Ir2In2B (Immm)

The starting structure is a guess, made by putting other elements into another crystal's structure, and relaxing or resizing it with learned potentials.

The geometry is from r2SCAN (our DFT code, 500 eV cutoff) under symmetry constraints. Values from the hybrid HSE06 (our DFT code), PBEsol (our DFT code) and the machine-learned potential MACE-MPA-0 follow a separate relaxation.

Computing times, on virtual CPUs of a shared AMD EPYC server
Method | k-points | One run
r2SCAN (our DFT code) | 12×12×12 | 90 s on 1 CPU
r2SCAN (VASP) | 12×12×12 | not given
PBEsol (our DFT code) | 12×12×12 | 54 s on 1 CPU
TASK (VASP) | 12×12×12 | not given
r2SCAN+SOC (our DFT code) | 12×12×12 | 80 s on 2 CPUs
HSE06 (our DFT code) | 10×10×10 | 37 s on 8 CPUs
HSE12 (our DFT code) | 10×10×10 | 38 s on 8 CPUs
MACE-MPA-0 | n/a | under 1 s on 1 CPU
One run is the wall time to compute the 5-atom cell from scratch, at fixed geometry with those k-points, plus any analysis of its bands, orbitals and charges, which differs between methods.

HSE06 tends to make a metal's bands too wide and its moments too large, so a GGA is often nearer to measurement. The density of states is a broadened average over interpolated bands, and can be 20% or more from the value at the Fermi level itself. The k-mesh alone can make changes of about 3% in the density of states, so its trend here is hardly resolved.

The crystal is orthorhombic (Immm). Its primitive cell in POSCAR format:
Ir2In2B
1.0
-1.6576 2.7996 4.2956
1.6576 -2.7996 4.2956
1.6576 2.7996 -4.2956
B In Ir
1 2 2
Direct
0 0.5 0.5
0.2963 0.2963 0
0.7037 0.7037 0
0.2364 0 0.2364
0.7636 0 0.7636

Property | Method and value
Formation energy (eV/atom) | r2SCAN gives −0.285, HSE06 gives −0.340, PBEsol gives −0.210, MACE-MPA-0 gives −0.193
Volume per atom (Å³) | r2SCAN gives 15.95, HSE06 gives 15.79, PBEsol gives 15.68, MACE-MPA-0 gives 16.20
Bulk modulus (GPa) | HSE06 gives 168, PBEsol gives 169, MACE-MPA-0 gives 155
Density of states at E_F (states/eV per atom) | r2SCAN gives 0.30, HSE06 gives 0.26, PBEsol gives 0.32
Shear modulus (GPa) | HSE06 gives 72, PBEsol gives 71, MACE-MPA-0 gives 58
Debye temperature from elasticity (K) | HSE06 gives 312, PBEsol gives 308, MACE-MPA-0 gives 282

It has no band gap in r2SCAN. It has none in HSE06 or HSE12 either.

At 0 K, r2SCAN finds no imaginary vibration at the zone centre.